Relaxed structures from a DFT study of these cases:
- tricarbonyl(cycloheptatriene)molybdenum adsorbed on a full inhibitor layer of acetic acid (bound by AcOH + OH* → C2H3O2* + H2O; 3.4 per nm²) on amorphous SiO2 with 4.1 OH per nm²
- the reaction [C2H3O2]* + Mo(cht)(CO)3 → [C2H3O2]Mo(cht)(CO)2* + CO (Mo(cht)(CO)3 = tricarbonyl(cycloheptatriene)molybdenum) at a full inhibitor layer of acetic acid (bound by AcOH + OH* → C2H3O2* + H2O; 3.4 per nm²) on amorphous SiO2 with 4.1 OH per nm²
- the reaction O-H* + Mo(cht)(CO)3 → O-Mo(CO)3(cht·H)* (Mo(cht)(CO)3 = tricarbonyl(cycloheptatriene)molybdenum) at a full inhibitor layer of acetic acid (bound by AcOH + OH* → C2H3O2* + H2O; 3.4 per nm²) on amorphous SiO2 with 4.1 OH per nm²
- the reaction Mo(cht)(CO)3 → Mo(cht)(CO)2* + CO (Mo(cht)(CO)3 = tricarbonyl(cycloheptatriene)molybdenum) at a full inhibitor layer of acetic acid (bound by AcOH + OH* → C2H3O2* + H2O; 3.4 per nm²) on amorphous SiO2 with 4.1 OH per nm²
- tricarbonyl(cycloheptatriene)molybdenum adsorbed on a full inhibitor layer of acetic acid (bound by AcOH + OH* → C2H3O2* + H2O; 3.4 per nm²), less one molecule per cell, on amorphous SiO2 with 4.1 OH per nm²
- the reaction O-H* + Mo(cht)(CO)3 → O-Mo(CO)3(cht·H)* (Mo(cht)(CO)3 = tricarbonyl(cycloheptatriene)molybdenum) at a full inhibitor layer of acetic acid (bound by AcOH + OH* → C2H3O2* + H2O; 3.4 per nm²), less one molecule per cell, on amorphous SiO2 with 4.1 OH per nm²
- the reaction [C2H3O2]* + Mo(cht)(CO)3 → [C2H3O2]Mo(cht)(CO)2* + CO (Mo(cht)(CO)3 = tricarbonyl(cycloheptatriene)molybdenum) at a full inhibitor layer of acetic acid (bound by AcOH + OH* → C2H3O2* + H2O; 3.4 per nm²), less one molecule per cell, on amorphous SiO2 with 4.1 OH per nm²
- the reaction Mo(cht)(CO)3 → Mo(cht)(CO)2* + CO (Mo(cht)(CO)3 = tricarbonyl(cycloheptatriene)molybdenum) at a full inhibitor layer of acetic acid (bound by AcOH + OH* → C2H3O2* + H2O; 3.4 per nm²), less one molecule per cell, on amorphous SiO2 with 4.1 OH per nm²

They can include metastable forms and reference structures, such as a clean host or a free molecule. Learned potentials proposed many of the starting structures, and made any amorphous part.

A slab (C8H20O64Si29), relaxed in r2SCAN+rVV10 with the first 34 atoms held:
121
Lattice="12.0481 0 0 -0.1842 12.0409 0 0 0 27.5" pbc="T T F"
H 6.495 8.504 6
H 1.397 2.37 6.221
H 5.891 4.253 6.189
H 11.44 11.547 6.235
O 0.269 11.591 6.618
O 0.771 2.226 6.933
O 8.161 3.645 7.092
H 10.633 4.226 7.212
Si 6.606 3.958 7.436
Si 6.571 8.685 7.449
Si 0.771 0.764 7.654
O 7.192 10.182 7.743
H 2.94 4.14 7.884
Si 9.444 3.98 8.027
O 5.941 2.668 8.148
O 7.549 7.546 8.092
O 5.076 8.57 8.086
O 2.237 0.405 8.21
O 6.488 5.182 8.481
O 9.145 0.083 8.704
O 11.695 0.874 8.784
O 9.067 5.368 8.81
O 3.884 10.753 8.875
O 9.703 2.679 8.951
Si 7.654 6.183 8.968
Si 7.948 10.878 9
Si 3.326 0.06 9.347
Si 10.2 1.178 9.301
Si 4.285 9.267 9.312
O 8.806 9.659 9.647
O 2.968 8.441 9.835
O 6.863 11.426 10.101
O 5.329 9.28 10.562
O 2.308 11.819 10.685
Si 2.989 4.301 9.335
O 2.986 5.896 9.488
O 4.471 1.165 9.662
Si 5.353 2.524 9.661
O 4.359 3.746 9.985
O 1.776 3.615 10.168
O 7.325 6.471 10.521
Si 2.849 7.033 10.595
O 6.525 2.671 10.782
O 10.338 1.082 10.898
Si 9.216 9.497 11.209
O 1.419 6.816 11.339
O 10.707 10.028 11.437
O 11.735 3.251 11.61
O 4.138 7.042 11.596
Si 1.301 3.317 11.693
O 9.035 7.986 11.742
Si 7.11 11.485 11.713
O 9.051 3.164 11.754
Si 10.449 2.328 11.938
Si 4.987 8.407 11.928
O 7.9 0.886 12.037
Si 7.599 2.464 11.977
Si 7.7 7.094 11.958
Si 2.018 0.311 12.13
O 8.21 10.388 12.092
O 2.009 1.943 12.22
O 0.32 11.872 12.321
O 6.424 7.95 12.523
O 1.712 4.582 12.668
Si 11.464 10.616 12.735
Si 1.183 6.121 12.79
O 5.89 11.26 12.758
O 4.001 9.25 12.893
O 8.045 5.938 13.018
O 0.371 9.38 13.174
O 2.753 11.625 13.249
O 10.698 1.736 13.4
O 11.718 6.102 13.41
O 7.081 2.835 13.474
H 5.774 5.331 13.554
O 1.917 7.172 13.81
O 10.425 11.171 13.858
Si 3.366 10.298 13.961
Si 1.144 8.538 14.316
H 4.345 5.932 14.439
Si 5.908 11.371 14.403
Si 10.262 0.613 14.477
C 5.215 5.277 14.482
Si 8.578 5.583 14.5
O 9.201 4.109 14.553
H 4.851 4.254 14.607
O 8.686 0.929 14.722
O 6.138 0.871 14.834
Si 7.393 1.888 14.779
H 10.144 3.924 14.768
Si 11.306 6.592 14.921
O 2.272 9.528 14.888
O 7.153 10.43 14.931
O 9.707 6.66 14.995
O 4.532 10.759 14.957
O 11.694 3.559 15.24
O -0.044 8.009 15.297
O 7.363 5.754 15.578
C 6.011 5.63 15.703
H 9.447 9.576 15.749
O 11.034 0.679 15.885
C 0.172 4.292 16.049
O 11.96 5.608 16.088
O 7.276 2.777 16.153
C 7.584 10.482 16.23
H 8.241 8.478 16.396
H 10.663 1.357 16.471
C 8.657 9.483 16.495
O 5.515 5.798 16.783
H 2.115 4.354 16.889
H 1.279 2.78 17.04
O 7.117 11.257 17.022
O 9.309 2.607 17.116
C 1.159 3.858 17.073
C 8.148 2.936 17.178
H 9.054 9.623 17.495
H 0.823 4.181 18.059
H 7.068 4.528 18.074
C 7.495 3.564 18.359
H 6.662 2.935 18.679
H 8.213 3.679 19.165

A slab (C17H28MoO66Si29), relaxed in r2SCAN+rVV10 with the first 34 atoms held:
141
Lattice="12.0481 0 0 -0.1842 12.0409 0 0 0 30" pbc="T T F"
H 6.495 8.504 6
H 1.397 2.37 6.221
H 5.891 4.253 6.189
H 11.44 11.547 6.235
O 0.269 11.591 6.618
O 0.771 2.226 6.933
O 8.161 3.645 7.092
H 10.633 4.226 7.212
Si 6.606 3.958 7.436
Si 6.571 8.685 7.449
Si 0.771 0.764 7.654
O 7.192 10.182 7.744
H 2.94 4.14 7.884
Si 9.444 3.98 8.027
O 5.941 2.668 8.148
O 7.549 7.546 8.092
O 5.076 8.57 8.086
O 2.237 0.405 8.21
O 6.488 5.182 8.481
O 9.145 0.083 8.704
O 11.695 0.874 8.784
O 9.067 5.368 8.81
O 3.884 10.753 8.875
O 9.703 2.679 8.951
Si 7.654 6.183 8.968
Si 7.948 10.878 9.001
Si 3.326 0.06 9.346
Si 10.2 1.178 9.301
Si 4.285 9.267 9.312
O 8.806 9.659 9.647
O 2.968 8.441 9.835
O 6.863 11.426 10.101
O 5.329 9.28 10.562
O 2.308 11.819 10.685
Si 2.988 4.298 9.334
O 2.991 5.893 9.474
O 4.475 1.163 9.661
Si 5.352 2.524 9.659
O 4.357 3.743 9.987
O 1.773 3.617 10.169
O 7.33 6.467 10.519
Si 2.855 7.028 10.582
O 6.532 2.679 10.774
O 10.333 1.079 10.9
Si 9.201 9.506 11.22
O 1.415 6.819 11.308
O 10.674 10.071 11.481
O 11.742 3.231 11.625
O 4.143 7.031 11.581
Si 1.309 3.309 11.697
O 9.036 7.99 11.745
Si 7.092 11.49 11.711
O 9.058 3.162 11.766
Si 10.451 2.318 11.946
Si 4.995 8.392 11.927
O 7.892 0.889 12.032
Si 7.601 2.468 11.971
Si 7.713 7.078 11.958
Si 2.023 0.307 12.135
O 8.18 10.383 12.102
O 2.03 1.942 12.216
O 0.312 11.899 12.336
O 6.43 7.922 12.523
O 1.698 4.592 12.658
O 5.86 11.281 12.743
Si 1.159 6.129 12.753
Si 11.464 10.644 12.767
O 4.022 9.216 12.916
O 8.075 5.901 12.994
O 0.377 9.401 13.163
O 2.758 11.563 13.201
O 11.684 6.131 13.345
O 10.683 1.724 13.415
O 7.076 2.852 13.463
H 5.743 5.172 13.471
O 1.892 7.167 13.786
O 10.464 11.189 13.946
Si 3.362 10.275 13.965
H 4.275 5.866 14.222
Si 1.134 8.539 14.299
C 5.193 5.309 14.398
Si 5.869 11.385 14.386
Si 10.213 0.628 14.494
Si 8.592 5.563 14.489
O 9.246 4.104 14.626
O 8.632 0.931 14.693
O 6.087 0.883 14.819
Si 7.341 1.891 14.763
H 10.193 3.919 14.838
H 4.939 4.313 14.772
Si 11.288 6.601 14.872
O 2.27 9.502 14.891
O 7.096 10.425 14.917
O 9.689 6.682 14.959
O 4.516 10.753 14.963
O 11.829 3.488 15.167
O -0.07 8.02 15.263
H 2.415 5.07 15.549
O 7.326 5.706 15.505
C 5.992 6.006 15.453
O 2.655 1.049 15.584
C 0.446 4.353 15.688
H 2.286 3.295 15.802
H 8.868 8.832 15.85
O 10.807 0.823 15.996
O 11.945 5.565 15.959
O 7.219 2.794 16.129
C 1.878 4.267 16.06
C 7.436 10.353 16.239
C 1.813 0.714 16.33
O 5.527 6.735 16.284
H 10.214 1.442 16.496
H 7.323 8.264 16.467
C 8.076 9.052 16.566
H 11.074 9.451 16.983
O 7.216 11.259 17.002
H 1.975 4.456 17.129
C 8.023 2.931 17.196
O 9.138 2.461 17.264
H 1.337 9.412 17.37
Mo 0.392 0.277 17.541
H 8.458 9.056 17.583
C 11.429 10.118 17.758
H 9.499 11.027 17.815
H 7.125 4.719 17.894
C 0.769 10.096 17.99
C 0.617 2.102 18.193
C 7.385 3.731 18.278
C 10.446 10.986 18.342
H 6.453 3.247 18.577
O 0.779 3.126 18.722
H 2.612 10.937 18.651
C 1.538 10.983 18.793
H 8.058 3.817 19.125
C 10.592 11.886 19.369
H 9.935 0.499 19.566
C 1.004 11.992 19.617
H 1.919 0.619 20.06
C 11.732 11.871 20.354
H 11.813 0.683 21.026
H 11.7 10.966 20.976

A slab (C18H28MoO67Si29), relaxed in r2SCAN+rVV10 with the first 34 atoms held:
143
Lattice="12.0481 0 0 -0.1842 12.0409 0 0 0 30" pbc="T T F"
H 6.495 8.504 6
H 1.397 2.37 6.221
H 5.891 4.253 6.189
H 11.44 11.547 6.236
O 0.269 11.591 6.618
O 0.771 2.226 6.933
O 8.161 3.645 7.092
H 10.633 4.226 7.212
Si 6.606 3.958 7.436
Si 6.571 8.685 7.449
Si 0.771 0.764 7.654
O 7.192 10.182 7.744
H 2.94 4.14 7.884
Si 9.444 3.98 8.027
O 5.941 2.668 8.148
O 7.549 7.546 8.092
O 5.076 8.57 8.086
O 2.237 0.405 8.21
O 6.488 5.182 8.481
O 9.145 0.083 8.704
O 11.695 0.874 8.784
O 9.067 5.368 8.81
O 3.884 10.753 8.875
O 9.703 2.679 8.951
Si 7.654 6.183 8.968
Si 7.948 10.878 9.001
Si 3.326 0.06 9.346
Si 10.2 1.178 9.301
Si 4.285 9.267 9.312
O 8.806 9.659 9.647
O 2.968 8.441 9.835
O 6.863 11.426 10.101
O 5.329 9.28 10.562
O 2.308 11.819 10.685
Si 3.002 4.302 9.328
O 3.002 5.897 9.47
O 4.47 1.166 9.663
Si 5.35 2.524 9.654
O 4.371 3.751 9.987
O 1.794 3.586 10.139
O 7.318 6.458 10.524
Si 2.842 7.024 10.586
O 6.544 2.664 10.749
O 10.338 1.104 10.906
Si 9.205 9.486 11.217
O 1.412 6.776 11.312
O 10.689 10.012 11.498
O 11.741 3.285 11.56
O 4.134 7.039 11.586
Si 1.311 3.317 11.665
O 9.009 7.975 11.742
Si 7.109 11.49 11.708
O 9.048 3.183 11.766
Si 10.462 2.372 11.924
Si 4.971 8.407 11.92
O 7.893 0.894 12.048
Si 7.597 2.475 11.956
Si 7.671 7.087 11.963
Si 2.005 0.29 12.133
O 8.2 10.387 12.093
O 1.968 1.922 12.209
O 0.324 11.815 12.352
O 6.408 7.962 12.522
O 1.75 4.567 12.629
O 5.88 11.256 12.739
Si 1.219 6.105 12.793
Si 11.414 10.616 12.811
O 3.995 9.252 12.89
O 7.972 5.945 13.058
O 2.754 11.615 13.251
O 10.752 1.83 13.408
O 7.027 2.872 13.428
O 11.756 6.071 13.409
O 0.218 9.365 13.377
O 1.961 7.233 13.712
O 10.371 11.273 13.881
Si 3.354 10.284 13.966
H 5.656 4.668 14.065
H 5.191 6.359 14.106
Si 1.145 8.486 14.374
Si 5.899 11.373 14.377
Si 10.245 0.727 14.472
Si 8.544 5.727 14.549
O 9.149 4.24 14.639
O 8.675 1.071 14.703
Si 7.317 1.937 14.733
C 5.236 5.445 14.704
O 6.107 0.876 14.792
Si 11.296 6.5 14.922
O 9.713 6.806 14.892
O 2.272 9.515 14.901
O 7.161 10.473 14.933
C 3.454 2.458 15.021
H 4.235 5.174 15.028
O 4.539 10.745 14.95
O 0.099 7.798 15.417
O 2.697 1.789 15.521
H 9.405 3.889 15.517
O 1.623 5.014 15.582
H 9.444 9.476 15.624
O 7.388 6.018 15.687
O 11.006 0.836 15.891
C 6.095 5.707 15.888
O 11.493 5.274 16.019
O 7.196 2.804 16.121
C 0.655 4.703 16.238
C 7.737 10.612 16.165
C 8.726 9.54 16.442
H 10.573 1.419 16.529
H 8.208 8.58 16.488
H 0.391 2.71 16.832
H 5.491 9.291 16.937
O 7.437 11.515 16.906
O 9.247 2.913 17.01
O 5.648 5.724 17.023
H 3.769 7.71 17.05
C 8.053 2.731 17.171
C 0.627 3.667 17.307
H 9.231 9.724 17.386
H 1.612 3.576 17.758
C 5.246 8.918 17.924
H 11.908 3.88 18.047
C 4.218 8.011 17.994
H 7.118 1.352 18.41
C 7.387 2.412 18.449
H 6.465 2.984 18.541
O 9.137 6.889 18.574
C 7.98 6.816 18.662
H 6.687 10.225 18.779
H 2.89 6.628 18.947
Mo 6.045 6.717 18.94
C 3.746 7.268 19.123
C 5.857 9.608 19.117
H 8.042 2.605 19.291
H 5.127 10.285 19.584
C 6.547 5.216 20.035
C 6.374 8.594 20.119
C 4.314 7.201 20.413
H 7.33 8.824 20.577
O 6.847 4.356 20.767
C 5.522 7.776 20.885
H 3.831 6.505 21.091
H 5.873 7.407 21.842

A slab (C17H28MoO66Si29), relaxed in r2SCAN+rVV10 with the first 34 atoms held:
141
Lattice="12.0481 0 0 -0.1842 12.0409 0 0 0 30" pbc="T T F"
H 6.495 8.504 6
H 1.397 2.37 6.221
H 5.891 4.253 6.189
H 11.44 11.547 6.236
O 0.269 11.591 6.618
O 0.771 2.226 6.933
O 8.161 3.645 7.092
H 10.633 4.226 7.212
Si 6.606 3.958 7.436
Si 6.571 8.685 7.449
Si 0.771 0.764 7.654
O 7.192 10.182 7.744
H 2.94 4.14 7.884
Si 9.444 3.98 8.027
O 5.941 2.668 8.148
O 7.549 7.546 8.092
O 5.076 8.57 8.086
O 2.237 0.405 8.21
O 6.488 5.182 8.481
O 9.145 0.083 8.704
O 11.695 0.874 8.784
O 9.067 5.368 8.81
O 3.884 10.753 8.875
O 9.703 2.679 8.951
Si 7.654 6.183 8.968
Si 7.948 10.878 9.001
Si 3.326 0.06 9.346
Si 10.2 1.178 9.301
Si 4.285 9.267 9.312
O 8.806 9.659 9.647
O 2.968 8.441 9.835
O 6.863 11.426 10.101
O 5.329 9.28 10.562
O 2.308 11.819 10.685
Si 3.003 4.302 9.327
O 3.005 5.896 9.468
O 4.47 1.165 9.662
Si 5.35 2.523 9.653
O 4.371 3.75 9.987
O 1.794 3.586 10.135
O 7.316 6.457 10.524
Si 2.841 7.024 10.583
O 6.545 2.663 10.747
O 10.339 1.106 10.906
Si 9.2 9.486 11.22
O 1.408 6.776 11.302
O 10.683 10.016 11.501
O 11.743 3.288 11.559
O 4.13 7.039 11.587
Si 1.313 3.319 11.663
O 9.003 7.975 11.745
Si 7.105 11.493 11.708
O 9.049 3.186 11.764
Si 10.464 2.375 11.922
Si 4.968 8.406 11.921
O 7.896 0.895 12.048
Si 7.599 2.476 11.953
Si 7.667 7.085 11.965
Si 2.005 0.294 12.133
O 8.191 10.385 12.094
O 1.97 1.925 12.208
O 0.322 11.82 12.349
O 6.402 7.955 12.526
O 1.754 4.572 12.621
O 5.869 11.268 12.732
Si 1.219 6.108 12.784
Si 11.411 10.622 12.811
O 3.993 9.256 12.887
O 7.971 5.939 13.055
O 2.749 11.618 13.256
O 10.75 1.837 13.408
O 7.026 2.876 13.423
O 11.758 6.071 13.401
O 0.214 9.372 13.379
O 1.96 7.242 13.698
O 10.368 11.282 13.88
Si 3.352 10.285 13.965
H 5.711 4.662 14.111
H 4.994 6.252 14.303
Si 1.144 8.488 14.369
Si 5.889 11.385 14.37
Si 10.242 0.735 14.472
Si 8.548 5.728 14.545
O 9.14 4.237 14.65
O 8.672 1.079 14.704
Si 7.313 1.942 14.73
O 6.097 0.888 14.785
C 5.233 5.323 14.832
Si 11.301 6.497 14.917
O 9.719 6.803 14.881
O 2.271 9.515 14.9
O 7.159 10.487 14.912
O 4.538 10.744 14.95
H 4.309 4.894 15.21
O 0.101 7.797 15.412
H 9.396 3.895 15.531
O 1.639 5.045 15.571
H 9.431 9.469 15.569
O 7.395 6.041 15.68
O 11.005 0.847 15.89
O 11.503 5.262 16.002
C 6.142 5.659 15.961
O 7.188 2.814 16.115
C 7.739 10.617 16.14
C 0.673 4.706 16.214
C 8.734 9.547 16.403
H 10.574 1.429 16.53
H 8.209 8.591 16.47
H 0.466 2.692 16.764
O 7.437 11.511 16.892
O 9.224 2.907 17.037
O 5.761 5.674 17.121
H 5.484 9.247 17.057
C 8.031 2.712 17.177
C 0.66 3.647 17.262
H 9.26 9.734 17.333
H 3.838 7.601 17.357
H 1.64 3.585 17.73
H 11.922 3.818 17.993
C 5.356 8.867 18.065
C 4.377 7.921 18.245
H 7.01 1.313 18.325
O 9.378 6.918 18.326
C 7.346 2.348 18.433
C 8.235 6.832 18.52
H 6.462 2.971 18.56
H 6.813 10.243 18.776
Mo 6.34 6.692 18.987
C 6.058 9.58 19.192
H 8.009 2.451 19.284
H 3.213 6.495 19.34
C 4.059 7.167 19.42
H 5.349 10.213 19.744
C 7.023 5.223 20.026
C 6.73 8.588 20.122
H 7.722 8.857 20.467
C 4.77 7.119 20.638
O 7.445 4.392 20.729
C 6.003 7.738 20.976
H 4.392 6.404 21.362
H 6.477 7.375 21.881
